Relaxed point defects in Dy3InSe6 (Pnnm)

Each is one defect in a periodic cell, named by the atoms that it adds and removes. Nearby atoms may have rearranged, and its site needn't be the most stable one. Unless it was free, the lattice is the bulk crystal's, which may come from another functional.

Dy in place of one Se atom (Dy37In12Se71, charge +1), loosely relaxed in r2SCAN:
120
Lattice="0 0 11.9841 14.0504 0 0 0 17.2891 0" pbc="T T T"
Dy 6.714 1.802 1.7
Se 4.502 3.543 1.84
Se 9.633 0.549 1.858
Se 8.435 4.075 1.851
Se 4.341 17.07 1.925
Se 1.275 1.537 2.017
Dy 13.493 3.925 1.98
Dy 2.595 6.2 1.954
Se 5.419 6.569 1.996
Se 13.757 6.871 1.971
Dy 10.609 6.954 1.965
In 6.995 8.64 1.988
Se 0.306 10.488 1.977
Dy 3.509 10.523 1.967
Se 8.618 10.662 1.968
Dy 11.413 11.198 1.971
Se 5.447 13.055 1.979
Dy 0.544 13.429 1.971
Se 9.551 13.615 1.975
Se 12.621 15.813 1.986
In 7.188 16.318 1.989
Se 1.632 4.394 3.936
Se 11.451 4.979 3.896
Se 8.402 7.091 3.909
Dy 3.434 1.822 3.979
Se 12.472 2.072 3.997
Dy 9.692 2.51 3.966
Dy 6.489 4.771 4.036
Se 2.717 8.307 3.962
In 0.016 8.679 3.978
Se 11.356 9.027 3.967
Se 5.654 10.145 3.966
Se 2.554 12.361 3.971
Dy 7.57 12.413 4.002
Se 12.47 12.927 3.977
Dy 4.367 14.744 3.997
Se 1.568 15.282 3.956
Dy 10.554 15.333 4.034
In 13.994 17.283 4.023
Se 6.779 1.854 4.331
Se 7.359 15.236 4.262
Se 13.748 6.831 5.949
Se 9.721 0.324 5.956
Se 1.36 1.53 5.977
Se 4.429 3.726 5.965
Dy 13.516 3.905 5.96
Se 8.668 4.319 5.966
Dy 2.646 6.155 5.958
Se 5.467 6.607 5.965
Dy 10.539 6.801 5.959
In 7.027 8.638 5.979
Se 0.316 10.48 5.973
Dy 3.505 10.513 5.977
Se 8.625 10.636 5.982
Dy 11.442 11.157 5.987
Se 5.385 12.966 5.984
Dy 0.577 13.429 5.988
Se 9.642 13.504 6.018
Se 12.691 15.754 5.989
Se 4.342 16.934 5.974
In 7.043 17.152 6.227
Se 12.477 2.063 7.935
Dy 6.482 4.738 7.945
Dy 3.524 1.84 7.987
Dy 9.672 2.489 7.96
Se 1.613 4.396 7.967
Se 11.487 4.963 7.972
Se 8.394 7.103 7.97
Se 2.71 8.298 7.956
In 0.01 8.652 7.959
Se 11.352 8.997 7.966
Se 5.672 10.156 7.953
Se 2.559 12.367 7.969
Dy 7.568 12.519 7.954
Se 12.502 12.926 7.97
Dy 4.447 14.799 7.996
Se 1.604 15.283 7.985
Dy 10.472 15.437 7.998
In 14.014 17.275 7.972
Se 6.733 1.832 8.05
Se 7.332 15.407 8.131
Se 1.295 1.542 9.896
Dy 13.511 3.929 9.929
Se 5.432 6.639 9.884
In 7.03 8.661 9.924
Se 8.622 10.664 9.947
Se 9.721 0.385 9.964
Se 8.568 4.224 9.976
Dy 2.633 6.144 9.963
Dy 10.548 6.836 9.953
Se 13.763 6.854 9.963
Se 0.321 10.481 9.957
Dy 3.511 10.513 9.953
Dy 11.442 11.169 9.958
Se 5.388 12.943 9.963
Dy 0.567 13.425 9.965
Se 9.646 13.519 9.953
Se 12.666 15.773 9.971
Se 4.367 17.007 10.002
Se 4.506 3.639 10.061
In 6.935 0.869 10.585
Se 7.334 15.315 11.638
Dy 3.23 1.744 11.923
Se 12.575 2.099 11.937
Dy 9.868 2.543 11.869
Dy 6.457 4.933 11.87
Dy 7.572 12.468 11.932
Dy 4.405 14.799 11.933
Dy 10.485 15.446 11.93
Se 1.577 4.401 11.963
Se 11.492 5.01 11.977
Se 8.39 7.15 11.966
Se 2.725 8.306 11.953
In 0.021 8.688 11.952
Se 11.36 9.032 11.957
Se 5.669 10.141 11.971
Se 2.562 12.37 11.963
Se 12.471 12.935 11.967
Se 1.58 15.28 11.98
In 13.975 17.242 11.975

Dy in place of one Se atom (Dy37In12Se71, charge +3), loosely relaxed in r2SCAN:
120
Lattice="0 0 11.9841 14.0504 0 0 0 17.2891 0" pbc="T T T"
Se 6.726 1.811 -0.001
Dy 9.704 2.479 0.003
Se 11.554 4.97 0
Se 3.437 8.688 0
In 13.898 8.726 0.001
Se 11.273 9.021 0.003
Se 2.511 12.418 0.004
Dy 7.616 12.77 0.004
Se 12.393 12.903 0.002
Se 1.522 15.281 0.002
Se 7.302 15.543 0
Dy 10.544 15.455 0
Se 8.401 10.641 1.751
Se 5.518 6.588 1.892
Se 13.922 6.884 1.949
Se 5.391 12.93 1.928
In 7.018 0.037 2.016
Se 9.734 0.331 1.996
Se 1.374 1.556 1.987
Se 4.497 3.668 2.024
Dy 13.551 3.908 1.989
Se 8.653 4.21 2.004
Dy 2.738 6.116 2.03
Dy 10.554 6.763 1.987
Se 0.288 10.488 1.984
Dy 11.278 11.184 1.979
Dy 0.462 13.472 1.997
Se 9.555 13.592 2.029
Se 12.661 15.79 1.997
Se 4.305 16.918 1.994
Dy 3.249 10.635 2.1
In 7.056 8.591 2.818
In 14.047 0.042 3.974
Dy 3.506 1.826 3.995
Se 6.726 1.792 4.023
Se 12.493 2.073 3.987
Dy 9.691 2.466 3.995
Se 1.627 4.408 3.991
Dy 6.497 4.68 3.976
Se 11.554 4.981 3.975
Se 2.713 8.313 3.999
In 14.035 8.66 3.985
Se 11.305 9.02 3.953
Dy 7.542 12.558 3.981
Se 12.407 12.898 3.984
Dy 4.346 14.795 3.987
Se 1.535 15.286 3.989
Se 7.274 15.444 3.968
Dy 10.542 15.453 4.005
Se 8.484 6.952 4.116
Se 5.522 10.317 4.073
Se 2.459 12.414 4.064
Se 9.716 0.304 5.988
Se 1.363 1.549 5.989
Se 4.481 3.71 5.992
Dy 13.531 3.891 5.99
Se 8.642 4.189 5.99
Dy 2.65 6.145 5.991
Se 5.475 6.569 5.988
Dy 10.723 6.834 5.992
Se 13.76 6.858 5.99
In 6.824 8.734 5.992
Se 0.236 10.473 5.996
Dy 3.31 10.489 5.993
Se 8.524 10.659 5.999
Dy 11.37 11.163 5.994
Se 5.409 13.072 5.994
Dy 0.457 13.476 5.993
Se 9.543 13.555 5.991
Se 12.669 15.793 5.991
Se 4.286 16.921 5.996
In 7.003 17.232 5.991
Se 8.486 6.944 7.865
Se 5.52 10.315 7.919
Se 2.457 12.415 7.926
In 0 0.043 7.992
Dy 3.512 1.826 7.985
Se 6.727 1.791 7.961
Se 12.493 2.072 7.992
Dy 9.691 2.465 7.988
Se 1.624 4.407 7.988
Dy 6.495 4.68 8.003
Se 11.557 4.981 8.005
Se 2.713 8.313 7.986
In 14.035 8.656 8.002
Se 11.306 9.02 8.033
Dy 7.541 12.558 8.01
Se 12.405 12.901 8.005
Dy 4.347 14.794 8
Se 1.535 15.285 7.999
Se 7.275 15.445 8.014
Dy 10.549 15.455 7.979
In 7.068 8.59 9.164
Dy 2.736 6.111 9.946
Dy 3.249 10.636 9.885
In 7.018 0.034 9.967
Se 9.734 0.333 9.985
Se 1.373 1.555 9.99
Se 4.498 3.668 9.961
Dy 13.551 3.906 9.992
Se 8.657 4.209 9.976
Dy 10.556 6.758 9.998
Se 13.918 6.881 10.035
Se 0.29 10.486 10.003
Dy 11.275 11.184 10.011
Dy 0.462 13.473 9.99
Se 9.556 13.591 9.951
Se 12.661 15.79 9.99
Se 4.305 16.921 9.992
Se 5.516 6.59 10.085
Se 5.394 12.929 10.062
Se 8.4 10.642 10.248
In 0.005 0.045 11.976
Dy 3.538 1.867 11.982
Se 12.505 2.075 11.982
Se 1.668 4.447 11.982
Dy 6.54 4.699 11.981
Se 8.509 7.02 11.983
Dy 6.53 8.852 11.98
Dy 4.32 14.819 11.981

Dy in place of one Se atom (Dy37In12Se71, charge +5), relaxed in r2SCAN:
120
Lattice="0 0 11.9841 14.0504 0 0 0 17.2891 0" pbc="T T T"
In 0.014 0.041 0
Se 6.717 1.814 0
Dy 3.525 1.888 -0.001
Dy 9.713 2.439 0.003
Se 11.545 4.943 0
Se 8.458 7.078 0.002
Dy 6.117 8.474 0
Se 3.266 8.607 0
In 13.855 8.703 0
Se 11.229 9 0.001
Se 2.49 12.402 0
Dy 7.526 12.772 0.001
Se 12.382 12.89 0.001
Se 1.513 15.271 0
Dy 10.556 15.435 0
Se 7.289 15.524 -0.001
Se 8.348 10.642 1.813
Se 5.358 12.93 1.934
In 7.01 0.02 2.01
Se 9.726 0.304 1.996
Se 1.398 1.567 1.985
Se 4.531 3.794 1.998
Dy 13.562 3.89 1.988
Se 8.664 4.201 1.995
Dy 2.7 6.158 2.042
Se 5.6 6.717 2.041
Dy 10.58 6.707 1.997
Se 13.893 6.877 1.961
Se 0.253 10.478 1.98
Dy 11.306 11.162 1.992
Dy 0.44 13.474 1.993
Se 9.525 13.527 2
Se 12.649 15.781 1.999
Se 4.298 16.937 1.995
Dy 3.185 10.657 2.117
In 7.32 8.604 2.895
In -0.001 0.025 3.994
Dy 3.516 1.846 3.992
Se 6.716 1.775 4.013
Se 12.512 2.055 3.984
Dy 9.71 2.427 3.992
Se 1.643 4.416 3.984
Dy 6.537 4.634 4.013
Se 11.582 4.951 3.98
Se 2.704 8.326 4.004
In 14.025 8.659 3.993
Se 11.29 9.007 3.953
Se 5.536 10.267 3.968
Dy 7.514 12.557 3.998
Se 12.39 12.889 3.986
Dy 4.341 14.802 3.99
Se 1.532 15.276 3.983
Se 7.272 15.434 3.967
Dy 10.535 15.413 4.004
Se 2.446 12.411 4.069
Se 8.552 6.858 4.162
Se 9.709 0.286 5.99
Se 1.388 1.547 5.99
Se 4.496 3.705 5.994
Dy 13.549 3.869 5.992
Se 8.658 4.148 5.992
Dy 2.659 6.142 5.992
Se 5.488 6.544 5.988
Dy 10.805 6.834 5.995
Se 13.785 6.844 5.991
In 6.701 8.77 5.99
Se 0.229 10.471 5.993
Dy 3.322 10.503 5.991
Se 8.486 10.619 5.995
Dy 11.351 11.144 5.992
Se 5.371 13.016 5.993
Dy 0.436 13.477 5.991
Se 9.526 13.52 5.99
Se 12.654 15.783 5.993
Se 4.287 16.92 5.993
In 6.998 17.22 5.992
Se 8.551 6.858 7.826
Se 2.444 12.411 7.917
In 0 0.025 7.991
Dy 3.518 1.844 7.991
Se 6.718 1.777 7.973
Se 12.512 2.055 7.997
Dy 9.71 2.425 7.995
Se 1.643 4.415 7.998
Dy 6.535 4.634 7.968
Se 11.581 4.951 8.003
Se 2.705 8.326 7.981
In 14.025 8.659 7.991
Se 11.289 9.007 8.031
Se 5.535 10.268 8.01
Dy 7.514 12.557 7.99
Se 12.389 12.89 8
Dy 4.341 14.801 7.99
Se 1.533 15.276 7.999
Se 7.274 15.434 8.015
Dy 10.534 15.413 7.981
In 7.315 8.606 9.087
Dy 2.699 6.157 9.94
Se 5.599 6.716 9.94
Dy 3.187 10.656 9.863
In 7.01 0.018 9.973
Se 9.726 0.305 9.985
Se 1.399 1.567 9.996
Se 4.53 3.794 9.989
Dy 13.563 3.89 9.995
Se 8.665 4.199 9.987
Dy 10.578 6.704 9.991
Se 13.892 6.876 10.022
Se 0.254 10.477 10.005
Dy 11.305 11.161 9.994
Dy 0.44 13.475 9.989
Se 9.525 13.524 9.98
Se 12.65 15.781 9.986
Se 4.298 16.937 9.992
Se 5.358 12.932 10.052
Se 8.345 10.639 10.176
Se 12.515 2.061 11.982
Se 1.675 4.471 11.983
Dy 6.591 4.679 11.983
Dy 4.302 14.833 11.982

Dy in place of one Se atom (Dy37In12Se71, charge +4, atomic moments summing to 0.7 μB), relaxed in r2SCAN:
120
Lattice="0 0 11.9841 14.0504 0 0 0 17.2891 0" pbc="T T T"
Se 6.724 1.814 0
Dy 9.707 2.464 0.002
Se 11.559 4.962 0.001
Se 8.503 7.028 0
Se 3.446 8.693 0
In 13.876 8.723 0.001
Se 11.25 9.019 0.002
Se 2.496 12.428 0.002
Dy 7.562 12.769 0.002
Se 12.383 12.897 0.002
Se 1.514 15.286 0.001
Dy 10.546 15.439 0
Se 7.301 15.538 0
Se 8.337 10.601 1.772
Se 5.568 6.646 1.94
Se 5.371 12.943 1.931
In 7.016 0.036 2.015
Se 9.732 0.315 1.993
Se 1.387 1.566 1.986
Se 4.519 3.731 2.01
Dy 13.563 3.905 1.987
Se 8.668 4.205 2.004
Dy 2.739 6.142 2.038
Dy 10.572 6.743 1.989
Se 13.918 6.887 1.954
Se 0.274 10.489 1.983
Dy 11.29 11.171 1.985
Dy 0.451 13.479 1.995
Se 9.533 13.54 2.016
Se 12.651 15.786 1.997
Se 4.303 16.936 1.992
Dy 3.224 10.656 2.099
In 7.114 8.585 2.892
In 14.048 0.04 3.98
Dy 3.514 1.847 3.992
Se 6.723 1.79 4.021
Se 12.503 2.07 3.984
Dy 9.699 2.447 3.993
Se 1.64 4.418 3.986
Dy 6.52 4.668 3.989
Se 11.571 4.972 3.976
Se 2.713 8.324 3.999
In 14.034 8.663 3.988
Se 11.298 9.019 3.952
Se 5.516 10.312 4.04
Dy 7.521 12.562 3.989
Se 12.397 12.895 3.982
Dy 4.34 14.81 3.987
Se 1.53 15.288 3.986
Se 7.273 15.441 3.966
Dy 10.536 15.434 4.003
Se 8.519 6.914 4.133
Se 2.452 12.42 4.067
Se 9.714 0.296 5.99
Se 1.378 1.553 5.989
Se 4.492 3.718 5.993
Dy 13.544 3.884 5.991
Se 8.654 4.173 5.991
Dy 2.658 6.151 5.991
Se 5.486 6.565 5.989
Dy 10.766 6.832 5.993
Se 13.774 6.855 5.991
In 6.809 8.738 5.992
Se 0.232 10.477 5.994
Dy 3.303 10.493 5.992
Se 8.51 10.655 5.997
Dy 11.365 11.159 5.994
Se 5.391 13.059 5.993
Dy 0.449 13.482 5.992
Se 9.533 13.542 5.99
Se 12.658 15.789 5.992
Se 4.287 16.927 5.995
In 7.002 17.23 5.99
Se 8.519 6.911 7.853
Se 5.516 10.312 7.945
Se 2.45 12.421 7.921
In 0 0.041 7.988
Dy 3.517 1.847 7.989
Se 6.723 1.789 7.964
Se 12.503 2.07 7.996
Dy 9.699 2.446 7.993
Se 1.639 4.418 7.994
Dy 6.518 4.667 7.992
Se 11.572 4.971 8.005
Se 2.713 8.323 7.987
In 14.033 8.662 7.997
Se 11.298 9.019 8.034
Dy 7.52 12.564 8
Se 12.396 12.897 8.005
Dy 4.341 14.808 7.996
Se 1.531 15.288 8
Se 7.275 15.444 8.015
Dy 10.54 15.434 7.982
In 7.118 8.585 9.092
Dy 2.737 6.139 9.942
Dy 3.225 10.656 9.885
In 7.016 0.034 9.969
Se 9.732 0.315 9.987
Se 1.387 1.566 9.992
Se 4.519 3.731 9.975
Dy 13.563 3.905 9.995
Se 8.669 4.205 9.977
Se 5.567 6.646 10.041
Dy 10.573 6.739 9.998
Se 13.916 6.887 10.03
Se 0.276 10.486 10.005
Dy 11.289 11.171 10.002
Dy 0.451 13.48 9.99
Se 9.534 13.54 9.964
Se 12.651 15.786 9.989
Se 4.302 16.938 9.993
Se 5.372 12.942 10.057
Se 8.337 10.601 10.218
In 0.004 0.049 11.977
Dy 3.533 1.887 11.982
Se 12.51 2.074 11.982
Se 1.681 4.468 11.983
Dy 6.577 4.705 11.982
Dy 6.461 8.798 11.983
Dy 4.309 14.838 11.981

In in place of one Se atom (Dy36In13Se71, charge +1), relaxed in r2SCAN:
120
Lattice="0 0 11.9841 14.0504 0 0 0 17.2891 0" pbc="T T T"
Dy 3.258 1.948 0.009
Se 12.54 2.073 0.013
Dy 6.373 4.886 0.043
Se 2.713 8.308 0.009
In 0.017 8.678 0.005
Se 11.351 9.035 0.012
Se 5.679 10.157 0.011
Se 2.582 12.35 0.014
Dy 7.58 12.483 0.03
Se 12.48 12.915 0.013
Dy 4.405 14.79 -0.001
Se 1.597 15.255 0.031
Se 7.36 15.364 0.041
Se 9.686 0.354 1.898
Se 8.509 4.125 1.907
Se 1.316 1.522 2.046
Se 4.426 3.74 2
Dy 13.49 3.922 2.012
Dy 2.62 6.16 2.016
Se 5.426 6.655 2.043
Dy 10.558 6.861 1.993
Se 13.729 6.854 1.996
In 7.047 8.643 1.997
Se 0.306 10.479 2.011
Dy 3.526 10.5 2.01
Se 8.614 10.672 2.018
Dy 11.425 11.175 2.022
Se 5.438 13.019 2.021
Dy 0.566 13.414 2.011
Se 9.608 13.565 2.027
Se 12.687 15.784 2.011
Se 4.372 16.99 1.964
In 7.065 17.066 2.095
Se 6.721 1.791 3.911
In 14.032 0.015 4.03
Dy 3.499 1.865 3.99
Se 12.447 2.054 3.992
Dy 9.647 2.514 3.975
Se 1.572 4.393 4
Dy 6.46 4.741 3.973
Se 11.447 4.96 3.959
Se 8.39 7.086 3.966
Se 2.705 8.303 4.01
In 0.001 8.655 4.006
Se 11.341 9.007 4.008
Se 5.674 10.165 4.013
Se 2.568 12.356 4.007
Dy 7.574 12.488 4.016
Se 12.486 12.932 4.011
Dy 4.377 14.762 4.007
Se 1.581 15.276 3.995
Dy 10.56 15.399 4.01
Se 7.339 15.405 4.077
In 7.007 0.056 5.964
Se 9.729 0.345 5.956
Se 1.347 1.542 5.988
Se 4.454 3.688 5.99
Dy 13.484 3.911 5.982
Se 8.606 4.258 5.97
Dy 2.645 6.137 5.995
Se 5.464 6.587 5.985
Dy 10.521 6.793 5.995
Se 13.73 6.836 6.002
In 7.017 8.633 5.992
Se 0.303 10.477 5.998
Dy 3.523 10.509 6.004
Se 8.605 10.659 6.015
Dy 11.419 11.17 5.996
Se 5.428 13.031 6.021
Dy 0.582 13.418 6.005
Se 9.607 13.557 6.002
Se 12.713 15.764 5.996
Se 4.312 16.933 5.99
Se 6.73 1.813 7.929
Se 12.468 2.077 7.949
Se 7.327 15.442 7.94
In 14.028 0.013 7.978
Dy 3.503 1.808 7.994
Dy 9.648 2.477 7.96
Se 1.58 4.398 7.99
Dy 6.456 4.733 7.965
Se 11.418 4.964 8.041
Se 8.397 7.069 8.036
Se 2.714 8.306 7.981
In 0.008 8.668 7.989
Se 11.343 9.024 7.988
Se 5.679 10.165 7.996
Se 2.582 12.365 8.001
Dy 7.577 12.505 8.006
Se 12.489 12.922 7.994
Dy 4.405 14.816 8.02
Se 1.602 15.286 8.006
Dy 10.604 15.403 7.99
Se 10.017 0.327 9.915
Se 1.288 1.556 9.949
In 7.383 17.105 9.924
Se 4.436 3.703 9.971
Dy 13.478 3.922 9.961
Dy 2.612 6.179 9.977
Se 5.427 6.623 9.956
Dy 10.592 6.927 9.99
Se 13.737 6.858 9.983
In 7.033 8.637 9.979
Se 0.306 10.482 9.99
Dy 3.529 10.505 9.993
Se 8.61 10.675 9.999
Dy 11.422 11.183 9.988
Se 5.444 13.03 9.997
Dy 0.597 13.405 9.998
Se 9.596 13.583 9.981
Se 12.766 15.708 9.995
Se 8.401 4.012 10.078
Se 4.334 17.064 10.107
In 6.36 1.783 11.494
Dy 9.806 2.521 11.953
Se 1.543 4.432 11.981
Se 11.459 4.977 11.96
Se 8.394 7.109 11.97
Dy 10.584 15.379 11.983
In 14.033 17.258 11.966

In in place of one Se atom (Dy36In13Se71, charge +3), loosely relaxed in r2SCAN:
120
Lattice="0 0 11.9841 14.0504 0 0 0 17.2891 0" pbc="T T T"
Se 6.714 1.828 -0.001
Dy 3.533 1.881 -0.001
Dy 9.68 2.489 0.001
Dy 6.531 4.746 -0.001
Se 11.51 4.927 0
Se 8.379 7.147 0
Se 2.697 8.344 -0.001
In 13.923 8.679 0
In 5.464 8.802 0.002
Se 11.274 9.005 0.001
Se 2.57 12.321 0.001
Dy 7.607 12.729 0.002
Se 12.439 12.908 0.001
Se 1.56 15.229 0
Dy 10.564 15.475 0
Se 8.519 10.755 1.912
Se 5.422 12.933 1.943
In 7.016 0.02 2.004
Se 9.73 0.348 1.994
Se 1.383 1.535 1.989
Se 4.496 3.766 2.012
Dy 13.525 3.868 1.998
Se 8.631 4.262 1.999
Dy 2.628 6.13 2.019
Se 5.491 6.708 1.956
Dy 10.585 6.735 1.99
Se 13.771 6.844 1.985
Se 0.273 10.473 1.998
Dy 11.368 11.182 1.999
Dy 0.499 13.429 1.998
Se 9.58 13.606 1.994
Se 12.688 15.775 1.999
Se 4.309 16.93 1.991
Dy 3.315 10.568 2.118
In 7.343 8.566 2.409
Se 5.64 10.169 3.949
In 0.014 0 3.991
Dy 3.516 1.832 3.994
Se 6.722 1.8 4.002
Se 12.497 2.031 3.99
Dy 9.689 2.477 3.995
Se 1.602 4.383 3.994
Dy 6.494 4.684 4.017
Se 11.525 4.93 3.992
Se 2.696 8.298 4.006
In 14.021 8.651 3.999
Se 11.303 9.002 3.974
Se 2.518 12.354 4.044
Dy 7.552 12.548 4.004
Se 12.429 12.912 3.996
Dy 4.378 14.774 3.98
Se 1.567 15.244 3.988
Dy 10.547 15.447 4.004
Se 7.295 15.453 3.979
Se 8.446 6.986 4.101
Se 9.72 0.328 5.99
Se 1.378 1.522 5.991
Se 4.468 3.694 5.994
Dy 13.519 3.858 5.992
Se 8.634 4.222 5.99
Dy 2.637 6.118 5.992
Se 5.457 6.576 5.99
Dy 10.704 6.816 5.994
Se 13.744 6.826 5.992
In 6.922 8.679 5.993
Se 0.253 10.461 5.993
Dy 3.488 10.459 5.992
Se 8.548 10.663 5.994
Dy 11.377 11.156 5.992
Se 5.408 12.997 5.993
Dy 0.494 13.429 5.991
Se 9.564 13.567 5.989
Se 12.688 15.773 5.992
Se 4.306 16.909 5.992
In 7.012 17.246 5.99
Se 8.444 6.986 7.887
Se 2.516 12.353 7.942
In 0.014 0.001 7.991
Dy 3.519 1.828 7.989
Se 6.723 1.8 7.981
Se 12.496 2.032 7.991
Dy 9.688 2.477 7.991
Se 1.602 4.383 7.988
Dy 6.492 4.683 7.966
Se 11.523 4.931 7.991
Se 2.696 8.297 7.977
In 14.021 8.651 7.986
Se 11.302 9.003 8.012
Se 5.639 10.168 8.035
Dy 7.552 12.547 7.983
Se 12.427 12.913 7.99
Dy 4.379 14.773 8.001
Se 1.568 15.243 7.996
Dy 10.546 15.446 7.979
Se 7.296 15.453 8.001
In 7.341 8.566 9.576
Dy 3.313 10.569 9.866
In 7.017 0.02 9.977
Se 9.73 0.347 9.985
Se 1.384 1.533 9.992
Se 4.494 3.767 9.971
Dy 13.525 3.867 9.986
Se 8.63 4.261 9.982
Dy 2.626 6.13 9.964
Se 5.49 6.708 10.029
Dy 10.585 6.736 9.997
Se 13.769 6.844 9.998
Se 0.271 10.473 9.987
Dy 11.367 11.181 9.987
Se 5.42 12.934 10.042
Dy 0.498 13.43 9.985
Se 9.581 13.604 9.985
Se 12.689 15.776 9.986
Se 4.31 16.931 9.993
Se 8.516 10.754 10.077
In 0.024 0.007 11.982
Se 12.495 2.036 11.983
Se 1.617 4.397 11.983
Dy 4.358 14.793 11.983
Se 7.305 15.518 11.982

In in place of one Se atom (Dy36In13Se71, charge -1), relaxed in r2SCAN:
120
Lattice="0 0 11.9841 14.0504 0 0 0 17.2891 0" pbc="T T T"
In 0.013 0.015 -0.001
Dy 9.681 2.524 0.001
Se 11.507 4.953 -0.001
In 0.003 8.651 0
Se 11.355 9 0
In 5.412 9.817 0.016
Se 2.522 12.354 0.003
Se 12.467 12.92 0.001
Dy 4.373 14.734 -0.001
Se 1.566 15.257 0
Dy 10.578 15.507 0
Se 5.477 12.96 1.948
In 7.037 0.009 2.007
Se 9.752 0.361 1.999
Se 1.339 1.512 2.003
Se 4.447 3.569 1.993
Dy 13.495 3.9 1.991
Se 8.614 4.231 2.002
Dy 2.674 6.06 1.997
Se 5.451 6.448 2.049
Dy 10.453 6.809 1.965
Se 13.818 6.828 1.986
Se 0.299 10.455 2.005
Se 8.609 10.71 1.978
Dy 11.383 11.169 1.992
Dy 0.548 13.413 1.991
Se 9.628 13.657 1.985
Se 12.708 15.774 2.003
Se 4.324 16.893 1.994
In 6.871 8.685 2.062
Dy 3.379 10.497 2.102
In 0.002 0.011 3.993
Dy 3.503 1.797 3.991
Se 6.743 1.785 4.017
Se 12.478 2.051 3.993
Dy 9.682 2.519 3.996
Se 1.581 4.357 3.999
Dy 6.462 4.696 4.002
Se 11.481 4.968 3.982
Se 8.335 7.14 3.979
Se 2.707 8.252 4.004
In 14.042 8.622 4.003
Se 11.337 8.995 3.982
Se 2.546 12.384 4.041
Dy 7.59 12.51 3.99
Se 12.462 12.904 3.993
Dy 4.39 14.747 3.979
Se 1.574 15.262 3.993
Se 7.33 15.451 3.977
Dy 10.558 15.457 3.997
Se 5.628 10.203 4.091
Se 9.74 0.342 5.987
Se 1.343 1.516 5.993
Se 4.448 3.651 5.991
Dy 13.487 3.894 5.991
Se 8.632 4.265 5.987
Dy 2.649 6.109 5.993
Se 5.448 6.559 5.986
Dy 10.501 6.805 5.993
Se 13.747 6.81 5.992
In 6.972 8.648 6.018
Se 0.284 10.46 5.991
Dy 3.502 10.465 5.997
Se 8.602 10.667 5.99
Dy 11.402 11.147 5.994
Se 5.457 13.066 5.991
Dy 0.539 13.419 5.99
Se 9.601 13.589 5.988
Se 12.7 15.768 5.99
Se 4.314 16.904 5.991
In 7.029 17.238 5.991
Se 5.63 10.204 7.916
Se 2.547 12.381 7.948
In 0.005 0.011 7.99
Dy 3.506 1.795 7.987
Se 6.743 1.785 7.966
Se 12.477 2.049 7.985
Dy 9.682 2.514 7.986
Se 1.583 4.359 7.982
Dy 6.464 4.697 7.974
Se 11.483 4.966 7.999
Se 8.34 7.137 8.003
Se 2.707 8.257 7.977
In 14.046 8.626 7.982
Se 11.339 8.995 8.003
Dy 7.595 12.51 7.991
Se 12.464 12.907 7.99
Dy 4.391 14.742 8.001
Se 1.573 15.26 7.991
Se 7.329 15.449 8.002
Dy 10.559 15.459 7.984
Se 5.453 6.459 9.913
Dy 3.385 10.508 9.899
In 7.036 0.005 9.973
Se 9.751 0.363 9.978
Se 1.341 1.513 9.978
Se 4.449 3.571 9.993
Dy 13.494 3.901 9.988
Se 8.616 4.23 9.972
Dy 2.679 6.061 9.987
Dy 10.456 6.81 10.018
Se 13.822 6.831 9.996
In 6.891 8.685 9.981
Se 0.303 10.457 9.982
Se 8.622 10.715 9.995
Dy 11.387 11.171 9.991
Se 5.476 12.966 10.038
Dy 0.545 13.415 9.993
Se 9.628 13.661 9.992
Se 12.708 15.774 9.98
Se 4.323 16.893 9.99
Dy 3.503 1.774 11.981
Se 6.751 1.793 11.982
Se 12.481 2.043 11.98
Se 1.587 4.34 11.982
Dy 6.471 4.719 11.976
Se 8.419 7.059 11.981
Se 2.835 8.266 11.983
Dy 7.721 12.674 11.981
Se 7.326 15.503 11.982
